Relaxed structures from a DFT study of HCl adsorbed on bare Ta(110)

They can include metastable forms and reference structures, such as a clean host or a free molecule. Learned potentials proposed many of the starting structures, and made any amorphous part.

A slab (ClHTa64), relaxed in r2SCAN+rVV10 with the first 32 atoms held:
66
Lattice="11.4097 0 0 -3.8032 10.7572 0 0 0 24" pbc="T T F"
Ta 0.951 1.345 5
Ta 3.803 1.345 5
Ta 6.656 1.345 5
Ta 9.508 1.345 5
Ta 0 4.034 5
Ta 2.852 4.034 5
Ta 5.705 4.034 5
Ta 8.557 4.034 5
Ta -0.951 6.723 5
Ta 1.902 6.723 5
Ta 4.754 6.723 5
Ta 7.606 6.723 5
Ta -1.902 9.412 5
Ta 0.951 9.412 5
Ta 3.803 9.412 5
Ta 6.656 9.412 5
Ta 0 0 7.329
Ta 2.852 0 7.329
Ta 5.705 0 7.329
Ta 8.557 0 7.329
Ta -0.951 2.689 7.329
Ta 1.902 2.689 7.329
Ta 4.754 2.689 7.329
Ta 7.606 2.689 7.329
Ta -1.902 5.379 7.329
Ta 0.951 5.379 7.329
Ta 3.803 5.379 7.329
Ta 6.656 5.379 7.329
Ta -2.852 8.068 7.329
Ta 0 8.068 7.329
Ta 2.852 8.068 7.329
Ta 5.705 8.068 7.329
Ta 0.955 1.344 9.63
Ta 3.806 1.342 9.649
Ta 6.655 1.343 9.646
Ta -0.007 4.023 9.621
Ta 8.559 4.035 9.646
Ta 7.609 6.722 9.649
Ta -1.906 9.416 9.644
Ta 3.811 9.422 9.622
Ta 6.657 9.409 9.63
Ta 9.512 1.342 9.651
Ta 2.859 4.038 9.659
Ta 5.716 4.026 9.66
Ta -0.949 6.728 9.651
Ta 1.898 6.726 9.691
Ta 4.753 6.716 9.659
Ta 0.947 9.409 9.651
Ta 5.692 0.001 11.876
Ta 7.665 2.648 11.869
Ta -0.918 2.702 11.887
Ta 1.914 2.67 11.864
Ta 4.785 2.708 11.929
Ta 0.882 5.296 11.929
Ta 6.648 5.342 11.928
Ta -1.907 5.391 11.876
Ta 3.82 5.367 11.933
Ta -2.853 8.077 11.887
Ta -0.041 8.097 11.891
Ta 5.727 8.062 11.864
Ta 2.907 8.16 11.929
Ta 4.753 10.721 11.887
Ta -3.796 10.752 11.868
Ta -0.96 10.754 11.887
H 5.196 4.394 13.011
Cl 2.124 6.565 13.722

A slab (ClHTa64), relaxed in r2SCAN+rVV10 with the first 32 atoms held:
66
Lattice="11.4097 0 0 -3.8032 10.7572 0 0 0 24" pbc="T T F"
Ta 0.951 1.345 5
Ta 3.803 1.345 5
Ta 6.656 1.345 5
Ta 9.508 1.345 5
Ta 0 4.034 5
Ta 2.852 4.034 5
Ta 5.705 4.034 5
Ta 8.557 4.034 5
Ta -0.951 6.723 5
Ta 1.902 6.723 5
Ta 4.754 6.723 5
Ta 7.606 6.723 5
Ta -1.902 9.412 5
Ta 0.951 9.412 5
Ta 3.803 9.412 5
Ta 6.656 9.412 5
Ta 0 0 7.329
Ta 2.852 0 7.329
Ta 5.705 0 7.329
Ta 8.557 0 7.329
Ta -0.951 2.689 7.329
Ta 1.902 2.689 7.329
Ta 4.754 2.689 7.329
Ta 7.606 2.689 7.329
Ta -1.902 5.379 7.329
Ta 0.951 5.379 7.329
Ta 3.803 5.379 7.329
Ta 6.656 5.379 7.329
Ta -2.852 8.068 7.329
Ta 0 8.068 7.329
Ta 2.852 8.068 7.329
Ta 5.705 8.068 7.329
Ta 0.949 1.347 9.646
Ta 3.802 1.343 9.641
Ta 6.659 1.34 9.65
Ta 9.51 1.344 9.638
Ta 0.004 4.035 9.634
Ta 2.847 4.021 9.626
Ta 8.569 4.03 9.643
Ta -1.911 9.418 9.642
Ta 0.942 9.419 9.645
Ta 6.657 9.425 9.623
Ta 5.714 4.032 9.656
Ta -0.954 6.727 9.652
Ta 1.907 6.725 9.669
Ta 4.752 6.723 9.701
Ta 7.602 6.723 9.654
Ta 3.796 9.41 9.653
Ta 2.823 0.026 11.885
Ta 8.539 0.001 11.867
Ta -0.935 2.697 11.869
Ta 1.91 2.708 11.883
Ta 4.772 2.66 11.88
Ta 7.636 2.69 11.886
Ta 3.796 5.262 11.923
Ta -1.896 5.361 11.887
Ta 0.952 5.402 11.909
Ta 6.719 5.354 11.89
Ta -0.017 8.109 11.878
Ta 5.753 8.148 11.932
Ta 8.538 8.07 11.887
Ta 1.885 10.748 11.888
Ta 7.591 10.753 11.884
Ta 2.823 8.07 11.964
H 1.339 7.123 12.98
Cl 4.488 6.88 13.732

A slab (ClHTa64), relaxed in r2SCAN+rVV10 with the first 32 atoms held:
66
Lattice="11.4097 0 0 -3.8032 10.7572 0 0 0 24" pbc="T T F"
Ta 0.951 1.345 5
Ta 3.803 1.345 5
Ta 6.656 1.345 5
Ta 9.508 1.345 5
Ta 0 4.034 5
Ta 2.852 4.034 5
Ta 5.705 4.034 5
Ta 8.557 4.034 5
Ta -0.951 6.723 5
Ta 1.902 6.723 5
Ta 4.754 6.723 5
Ta 7.606 6.723 5
Ta -1.902 9.412 5
Ta 0.951 9.412 5
Ta 3.803 9.412 5
Ta 6.656 9.412 5
Ta 0 0 7.329
Ta 2.852 0 7.329
Ta 5.705 0 7.329
Ta 8.557 0 7.329
Ta -0.951 2.689 7.329
Ta 1.902 2.689 7.329
Ta 4.754 2.689 7.329
Ta 7.606 2.689 7.329
Ta -1.902 5.379 7.329
Ta 0.951 5.379 7.329
Ta 3.803 5.379 7.329
Ta 6.656 5.379 7.329
Ta -2.852 8.068 7.329
Ta 0 8.068 7.329
Ta 2.852 8.068 7.329
Ta 5.705 8.068 7.329
Ta 0.947 1.345 9.646
Ta 9.508 1.34 9.633
Ta 3.794 1.352 9.642
Ta 0.001 4.033 9.637
Ta 2.841 4.029 9.623
Ta 8.564 4.024 9.642
Ta -0.947 6.722 9.649
Ta -1.901 9.415 9.642
Ta 0.941 9.419 9.645
Ta 6.665 9.422 9.627
Ta 6.65 1.347 9.652
Ta 5.703 4.039 9.654
Ta 1.9 6.73 9.652
Ta 4.753 6.725 9.701
Ta 7.61 6.715 9.657
Ta 3.803 9.408 9.668
Ta 2.815 0.021 11.886
Ta 5.657 0.006 11.878
Ta 1.899 2.706 11.884
Ta 4.742 2.708 11.887
Ta 7.623 2.693 11.887
Ta 10.454 2.673 11.869
Ta 3.741 5.311 11.933
Ta 6.698 5.328 11.891
Ta 0.939 5.396 11.866
Ta 9.516 5.352 11.886
Ta -2.823 8.062 11.88
Ta 0 8.088 11.888
Ta 5.809 8.113 11.924
Ta 4.73 10.749 11.908
Ta 7.59 10.745 11.884
Ta 2.837 8.098 11.96
H 3.236 9.813 12.977
Cl 4.499 6.931 13.734

A slab (ClHTa64), relaxed in r2SCAN+rVV10 with the first 32 atoms held:
66
Lattice="11.4097 0 0 -3.8032 10.7572 0 0 0 24" pbc="T T F"
Ta 0.951 1.345 5
Ta 3.803 1.345 5
Ta 6.656 1.345 5
Ta 9.508 1.345 5
Ta 0 4.034 5
Ta 2.852 4.034 5
Ta 5.705 4.034 5
Ta 8.557 4.034 5
Ta -0.951 6.723 5
Ta 1.902 6.723 5
Ta 4.754 6.723 5
Ta 7.606 6.723 5
Ta -1.902 9.412 5
Ta 0.951 9.412 5
Ta 3.803 9.412 5
Ta 6.656 9.412 5
Ta 0 0 7.329
Ta 2.852 0 7.329
Ta 5.705 0 7.329
Ta 8.557 0 7.329
Ta -0.951 2.689 7.329
Ta 1.902 2.689 7.329
Ta 4.754 2.689 7.329
Ta 7.606 2.689 7.329
Ta -1.902 5.379 7.329
Ta 0.951 5.379 7.329
Ta 3.803 5.379 7.329
Ta 6.656 5.379 7.329
Ta -2.852 8.068 7.329
Ta 0 8.068 7.329
Ta 2.852 8.068 7.329
Ta 5.705 8.068 7.329
Ta 0.954 1.342 9.631
Ta 3.806 1.348 9.648
Ta 6.661 1.34 9.65
Ta 9.517 1.337 9.638
Ta -0.963 6.734 9.643
Ta 4.753 6.726 9.636
Ta 7.606 6.724 9.635
Ta -1.905 9.416 9.644
Ta 0.945 9.418 9.644
Ta 3.805 9.406 9.637
Ta 6.66 9.407 9.646
Ta -0.008 4.045 9.651
Ta 2.847 4.039 9.703
Ta 5.704 4.03 9.659
Ta 8.555 4.035 9.655
Ta 1.886 6.735 9.653
Ta 0.029 0.01 11.878
Ta 2.872 0.016 11.879
Ta 1.86 2.626 11.948
Ta 7.66 2.644 11.882
Ta -0.953 2.698 11.857
Ta 4.831 2.661 11.902
Ta 0.865 5.443 11.915
Ta 3.811 5.434 11.944
Ta 6.644 5.357 11.912
Ta 9.483 5.41 11.891
Ta -0.043 8.088 11.893
Ta 2.82 8.104 11.88
Ta 5.694 8.055 11.877
Ta 8.53 8.067 11.88
Ta 1.919 10.75 11.886
Ta 4.767 10.718 11.875
H 5.211 4.412 12.952
Cl 2.337 4.343 13.747

A slab (ClHTa64), relaxed in r2SCAN+rVV10 with the first 32 atoms held:
66
Lattice="11.4097 0 0 -3.8032 10.7572 0 0 0 24" pbc="T T F"
Ta 0.951 1.345 5
Ta 3.803 1.345 5
Ta 6.656 1.345 5
Ta 9.508 1.345 5
Ta 0 4.034 5
Ta 2.852 4.034 5
Ta 5.705 4.034 5
Ta 8.557 4.034 5
Ta -0.951 6.723 5
Ta 1.902 6.723 5
Ta 4.754 6.723 5
Ta 7.606 6.723 5
Ta -1.902 9.412 5
Ta 0.951 9.412 5
Ta 3.803 9.412 5
Ta 6.656 9.412 5
Ta 0 0 7.329
Ta 2.852 0 7.329
Ta 5.705 0 7.329
Ta 8.557 0 7.329
Ta -0.951 2.689 7.329
Ta 1.902 2.689 7.329
Ta 4.754 2.689 7.329
Ta 7.606 2.689 7.329
Ta -1.902 5.379 7.329
Ta 0.951 5.379 7.329
Ta 3.803 5.379 7.329
Ta 6.656 5.379 7.329
Ta -2.852 8.068 7.329
Ta 0 8.068 7.329
Ta 2.852 8.068 7.329
Ta 5.705 8.068 7.329
Ta 0.951 1.344 9.641
Ta 3.802 1.343 9.645
Ta 9.508 1.345 9.648
Ta -0.001 4.032 9.644
Ta 7.607 6.725 9.646
Ta -1.901 9.413 9.648
Ta 3.805 9.414 9.646
Ta 6.656 9.413 9.641
Ta 6.652 1.349 9.651
Ta 2.858 4.042 9.663
Ta 5.701 4.038 9.654
Ta 8.552 4.036 9.651
Ta -0.945 6.721 9.651
Ta 1.907 6.721 9.654
Ta 4.749 6.717 9.662
Ta 0.954 9.408 9.651
Ta -0.001 -0.001 11.878
Ta 2.848 0 11.89
Ta 5.705 0.001 11.887
Ta 8.561 0.003 11.889
Ta -0.949 2.685 11.89
Ta 1.905 2.694 11.864
Ta 4.753 2.679 11.871
Ta 7.621 2.679 11.889
Ta -1.901 5.379 11.887
Ta 0.941 5.374 11.871
Ta 6.67 5.379 11.875
Ta -2.851 8.072 11.889
Ta -0.015 8.077 11.889
Ta 2.848 8.082 11.875
Ta 5.7 8.06 11.868
Ta 3.808 5.386 12.041
Cl 3.877 5.483 14.755
H 3.158 4.447 15.047

A slab (ClHTa64), relaxed in rev-vdW-DF2 with the first 32 atoms held:
66
Lattice="11.4314 0 0 -3.8105 10.7776 0 0 0 24.0456" pbc="T T F"
Ta 0.953 1.348 5.009
Ta 3.81 1.348 5.009
Ta 6.669 1.348 5.009
Ta 9.526 1.348 5.009
Ta 0 4.042 5.009
Ta 2.857 4.042 5.009
Ta 5.716 4.042 5.009
Ta 8.573 4.042 5.009
Ta -0.953 6.736 5.009
Ta 1.906 6.736 5.009
Ta 4.763 6.736 5.009
Ta 7.621 6.736 5.009
Ta -1.906 9.43 5.009
Ta 0.953 9.43 5.009
Ta 3.81 9.43 5.009
Ta 6.669 9.43 5.009
Ta 0 0 7.343
Ta 2.857 0 7.343
Ta 5.716 0 7.343
Ta 8.573 0 7.343
Ta -0.953 2.694 7.343
Ta 1.906 2.694 7.343
Ta 4.763 2.694 7.343
Ta 7.621 2.694 7.343
Ta -1.906 5.389 7.343
Ta 0.953 5.389 7.343
Ta 3.81 5.389 7.343
Ta 6.669 5.389 7.343
Ta -2.857 8.083 7.343
Ta 0 8.083 7.343
Ta 2.857 8.083 7.343
Ta 5.716 8.083 7.343
Ta 0.952 1.346 9.661
Ta 3.81 1.347 9.664
Ta 9.525 1.347 9.667
Ta 6.665 1.351 9.669
Ta -0.001 4.041 9.664
Ta 2.864 4.05 9.678
Ta 5.71 4.047 9.673
Ta 8.568 4.043 9.668
Ta -0.948 6.734 9.668
Ta 1.912 6.732 9.673
Ta 4.758 6.729 9.678
Ta 7.621 6.737 9.666
Ta -1.905 9.43 9.667
Ta 0.956 9.426 9.669
Ta 3.811 9.43 9.666
Ta 6.668 9.431 9.662
Ta 2.854 -0.001 11.906
Ta 5.715 0 11.903
Ta 8.577 0.003 11.905
Ta 11.43 -0.001 11.896
Ta 1.908 2.698 11.883
Ta 4.762 2.682 11.892
Ta 7.63 2.687 11.905
Ta 10.479 2.691 11.906
Ta -1.905 5.389 11.903
Ta 0.941 5.384 11.892
Ta 6.682 5.39 11.896
Ta -2.857 8.087 11.905
Ta -0.01 8.089 11.905
Ta 2.855 8.097 11.896
Ta 5.71 8.076 11.889
Ta 3.814 5.395 12.023
Cl 3.871 5.471 14.798
H 3.136 4.429 15.086

A slab (ClHTa64), relaxed in vdW-DF2 with the first 32 atoms held:
66
Lattice="11.7143 0 0 -3.9048 11.0444 0 0 0 24.6408" pbc="T T F"
Ta 0.976 1.381 5.133
Ta 3.905 1.381 5.133
Ta 6.834 1.381 5.133
Ta 9.762 1.381 5.133
Ta 0 4.142 5.133
Ta 2.928 4.142 5.133
Ta 5.857 4.142 5.133
Ta 8.786 4.142 5.133
Ta -0.976 6.902 5.133
Ta 1.953 6.902 5.133
Ta 4.881 6.902 5.133
Ta 7.809 6.902 5.133
Ta -1.953 9.663 5.133
Ta 0.976 9.663 5.133
Ta 3.905 9.663 5.133
Ta 6.834 9.663 5.133
Ta 0 0 7.525
Ta 2.928 0 7.525
Ta 5.857 0 7.525
Ta 8.786 0 7.525
Ta -0.976 2.761 7.525
Ta 1.953 2.761 7.525
Ta 4.881 2.761 7.525
Ta 7.809 2.761 7.525
Ta -1.953 5.523 7.525
Ta 0.976 5.523 7.525
Ta 3.905 5.523 7.525
Ta 6.834 5.523 7.525
Ta -2.928 8.283 7.525
Ta 0 8.283 7.525
Ta 2.928 8.283 7.525
Ta 5.857 8.283 7.525
Ta 0.976 1.38 9.906
Ta 3.905 1.381 9.907
Ta 6.834 1.38 9.907
Ta 9.762 1.38 9.906
Ta 0 4.142 9.907
Ta 2.929 4.142 9.905
Ta 5.857 4.142 9.907
Ta 8.786 4.142 9.907
Ta -0.977 6.903 9.907
Ta 1.952 6.903 9.907
Ta 4.881 6.903 9.906
Ta 7.809 6.903 9.906
Ta -1.953 9.664 9.907
Ta 0.976 9.664 9.908
Ta 3.905 9.664 9.906
Ta 6.833 9.664 9.906
Ta 0 0.001 12.191
Ta 2.926 -0.001 12.191
Ta 5.857 0 12.192
Ta 8.786 0 12.192
Ta 1.955 2.765 12.191
Ta 4.879 2.762 12.192
Ta 7.809 2.762 12.192
Ta 10.737 2.758 12.191
Ta -1.953 5.522 12.192
Ta 0.978 5.521 12.191
Ta 3.901 5.519 12.192
Ta 6.833 5.525 12.191
Ta -2.929 8.284 12.192
Ta 0 8.284 12.192
Ta 2.931 8.285 12.191
Ta 5.857 8.283 12.191
H 2.85 4.19 14.863
Cl 2.817 4.204 16.175

A slab (ClHTa64), relaxed in RPBE with the first 32 atoms held:
66
Lattice="11.5683 0 0 -3.8561 10.9067 0 0 0 24.3336" pbc="T T F"
Ta 0.964 1.364 5.069
Ta 3.856 1.364 5.069
Ta 6.748 1.364 5.069
Ta 9.64 1.364 5.069
Ta 0 4.09 5.069
Ta 2.892 4.09 5.069
Ta 5.784 4.09 5.069
Ta 8.676 4.09 5.069
Ta -0.964 6.816 5.069
Ta 1.928 6.816 5.069
Ta 4.82 6.816 5.069
Ta 7.712 6.816 5.069
Ta -1.928 9.543 5.069
Ta 0.964 9.543 5.069
Ta 3.856 9.543 5.069
Ta 6.748 9.543 5.069
Ta 0 0 7.431
Ta 2.892 0 7.431
Ta 5.784 0 7.431
Ta 8.676 0 7.431
Ta -0.964 2.726 7.431
Ta 1.928 2.726 7.431
Ta 4.82 2.726 7.431
Ta 7.712 2.726 7.431
Ta -1.928 5.454 7.431
Ta 0.964 5.454 7.431
Ta 3.856 5.454 7.431
Ta 6.748 5.454 7.431
Ta -2.892 8.18 7.431
Ta 0 8.18 7.431
Ta 2.892 8.18 7.431
Ta 5.784 8.18 7.431
Ta 0.963 1.363 9.783
Ta 3.856 1.363 9.784
Ta 6.749 1.363 9.784
Ta 9.64 1.363 9.784
Ta 0 4.09 9.784
Ta 2.892 4.09 9.783
Ta 5.784 4.09 9.785
Ta 8.676 4.09 9.785
Ta -0.965 6.817 9.784
Ta 1.928 6.816 9.785
Ta 4.82 6.817 9.784
Ta 7.712 6.817 9.784
Ta -1.928 9.543 9.784
Ta 0.964 9.543 9.785
Ta 3.856 9.543 9.784
Ta 6.748 9.543 9.784
Ta 0 0.001 12.037
Ta 2.89 0 12.037
Ta 5.784 0.001 12.037
Ta 8.676 0 12.037
Ta -0.964 2.725 12.037
Ta 1.928 2.727 12.038
Ta 4.815 2.729 12.039
Ta 7.711 2.726 12.037
Ta 0.968 5.449 12.039
Ta -1.927 5.453 12.037
Ta 3.854 5.451 12.04
Ta 6.747 5.454 12.037
Ta -2.892 8.18 12.037
Ta 0 8.179 12.037
Ta 2.893 8.18 12.037
Ta 5.784 8.18 12.037
H 2.902 4.066 15.013
Cl 2.9 4.048 16.318

A slab (ClHTa64), relaxed in rev-vdW-DF2 with the first 32 atoms held:
66
Lattice="11.4314 0 0 -3.8105 10.7776 0 0 0 24.0456" pbc="T T F"
Ta 0.953 1.348 5.009
Ta 3.81 1.348 5.009
Ta 6.669 1.348 5.009
Ta 9.526 1.348 5.009
Ta 0 4.042 5.009
Ta 2.857 4.042 5.009
Ta 5.716 4.042 5.009
Ta 8.573 4.042 5.009
Ta -0.953 6.736 5.009
Ta 1.906 6.736 5.009
Ta 4.763 6.736 5.009
Ta 7.621 6.736 5.009
Ta -1.906 9.43 5.009
Ta 0.953 9.43 5.009
Ta 3.81 9.43 5.009
Ta 6.669 9.43 5.009
Ta 0 0 7.343
Ta 2.857 0 7.343
Ta 5.716 0 7.343
Ta 8.573 0 7.343
Ta -0.953 2.694 7.343
Ta 1.906 2.694 7.343
Ta 4.763 2.694 7.343
Ta 7.621 2.694 7.343
Ta -1.906 5.389 7.343
Ta 0.953 5.389 7.343
Ta 3.81 5.389 7.343
Ta 6.669 5.389 7.343
Ta -2.857 8.083 7.343
Ta 0 8.083 7.343
Ta 2.857 8.083 7.343
Ta 5.716 8.083 7.343
Ta 2.849 4.037 9.641
Ta 6.678 9.438 9.648
Ta 0.95 1.347 9.663
Ta 6.663 1.349 9.669
Ta 9.528 1.34 9.651
Ta 3.802 1.355 9.661
Ta 0.003 4.04 9.654
Ta 5.713 4.046 9.673
Ta 8.58 4.032 9.663
Ta -0.948 6.735 9.666
Ta 1.904 6.742 9.67
Ta 4.762 6.738 9.723
Ta 7.625 6.729 9.675
Ta -1.904 9.431 9.661
Ta 0.944 9.437 9.666
Ta 3.811 9.425 9.689
Ta 2.822 0.02 11.904
Ta 5.667 0.015 11.896
Ta 1.904 2.712 11.899
Ta 4.75 2.716 11.907
Ta 7.635 2.688 11.903
Ta 10.475 2.676 11.884
Ta 6.721 5.333 11.9
Ta -1.89 5.365 11.901
Ta 0.949 5.405 11.885
Ta -2.831 8.076 11.901
Ta -0.002 8.101 11.905
Ta 4.747 10.763 11.926
Ta 7.606 10.763 11.9
Ta 3.761 5.328 11.956
Ta 2.833 8.119 11.978
Ta 5.816 8.114 11.95
H 3.236 9.837 13
Cl 4.432 6.997 13.782

A slab (ClHTa64), relaxed in vdW-DF2 with the first 32 atoms held:
66
Lattice="11.7143 0 0 -3.9048 11.0444 0 0 0 24.6408" pbc="T T F"
Ta 0.976 1.381 5.133
Ta 3.905 1.381 5.133
Ta 6.834 1.381 5.133
Ta 9.762 1.381 5.133
Ta 0 4.142 5.133
Ta 2.928 4.142 5.133
Ta 5.857 4.142 5.133
Ta 8.786 4.142 5.133
Ta -0.976 6.902 5.133
Ta 1.953 6.902 5.133
Ta 4.881 6.902 5.133
Ta 7.809 6.902 5.133
Ta -1.953 9.663 5.133
Ta 0.976 9.663 5.133
Ta 3.905 9.663 5.133
Ta 6.834 9.663 5.133
Ta 0 0 7.525
Ta 2.928 0 7.525
Ta 5.857 0 7.525
Ta 8.786 0 7.525
Ta -0.976 2.761 7.525
Ta 1.953 2.761 7.525
Ta 4.881 2.761 7.525
Ta 7.809 2.761 7.525
Ta -1.953 5.523 7.525
Ta 0.976 5.523 7.525
Ta 3.905 5.523 7.525
Ta 6.834 5.523 7.525
Ta -2.928 8.283 7.525
Ta 0 8.283 7.525
Ta 2.928 8.283 7.525
Ta 5.857 8.283 7.525
Ta 0.972 1.381 9.905
Ta 3.894 1.39 9.899
Ta 6.827 1.385 9.904
Ta 9.764 1.373 9.89
Ta 0.003 4.14 9.893
Ta 2.921 4.141 9.883
Ta 5.851 4.147 9.908
Ta 8.791 4.133 9.899
Ta -0.972 6.901 9.904
Ta 1.949 6.911 9.908
Ta 7.812 6.899 9.912
Ta -1.953 9.666 9.898
Ta 0.965 9.672 9.901
Ta 3.902 9.66 9.926
Ta 6.841 9.669 9.889
Ta 4.878 6.906 9.97
Ta 2.888 0.028 12.19
Ta 5.799 0.021 12.18
Ta 10.735 2.738 12.173
Ta 1.958 2.788 12.189
Ta 4.864 2.787 12.197
Ta 7.827 2.753 12.19
Ta -1.934 5.495 12.19
Ta 0.967 5.542 12.171
Ta 6.893 5.459 12.175
Ta -2.904 8.278 12.19
Ta -0.001 8.304 12.192
Ta 5.97 8.316 12.245
Ta 4.862 11.036 12.214
Ta 7.785 11.019 12.19
Ta 3.851 5.462 12.251
Ta 2.877 8.339 12.264
H 3.297 10.102 13.28
Cl 4.484 7.224 14.159

A slab (ClHTa64), relaxed in RPBE with the first 32 atoms held:
66
Lattice="11.5683 0 0 -3.8561 10.9067 0 0 0 24.3336" pbc="T T F"
Ta 0.964 1.364 5.069
Ta 3.856 1.364 5.069
Ta 6.748 1.364 5.069
Ta 9.64 1.364 5.069
Ta 0 4.09 5.069
Ta 2.892 4.09 5.069
Ta 5.784 4.09 5.069
Ta 8.676 4.09 5.069
Ta -0.964 6.816 5.069
Ta 1.928 6.816 5.069
Ta 4.82 6.816 5.069
Ta 7.712 6.816 5.069
Ta -1.928 9.543 5.069
Ta 0.964 9.543 5.069
Ta 3.856 9.543 5.069
Ta 6.748 9.543 5.069
Ta 0 0 7.431
Ta 2.892 0 7.431
Ta 5.784 0 7.431
Ta 8.676 0 7.431
Ta -0.964 2.726 7.431
Ta 1.928 2.726 7.431
Ta 4.82 2.726 7.431
Ta 7.712 2.726 7.431
Ta -1.928 5.454 7.431
Ta 0.964 5.454 7.431
Ta 3.856 5.454 7.431
Ta 6.748 5.454 7.431
Ta -2.892 8.18 7.431
Ta 0 8.18 7.431
Ta 2.892 8.18 7.431
Ta 5.784 8.18 7.431
Ta 0.96 1.364 9.782
Ta 3.846 1.373 9.776
Ta 6.742 1.367 9.784
Ta 9.641 1.357 9.769
Ta 0.001 4.089 9.771
Ta 2.882 4.089 9.76
Ta 5.779 4.095 9.786
Ta 8.68 4.082 9.778
Ta -0.96 6.816 9.783
Ta 1.925 6.825 9.787
Ta 4.818 6.82 9.839
Ta 7.715 6.811 9.789
Ta -1.928 9.546 9.776
Ta 3.856 9.54 9.798
Ta 6.756 9.549 9.765
Ta 0.954 9.552 9.778
Ta 2.855 0.024 12.037
Ta 5.736 0.01 12.027
Ta 4.804 2.749 12.041
Ta 7.726 2.724 12.039
Ta 10.6 2.707 12.02
Ta 1.932 2.75 12.035
Ta -1.916 5.429 12.036
Ta 6.8 5.395 12.028
Ta 0.954 5.469 12.018
Ta -2.866 8.177 12.035
Ta 0.003 8.202 12.038
Ta 7.691 10.884 12.034
Ta 3.803 5.399 12.093
Ta 2.87 8.226 12.113
Ta 5.882 8.212 12.086
Ta 4.797 10.895 12.059
H 3.264 9.963 13.133
Cl 4.464 7.097 13.951
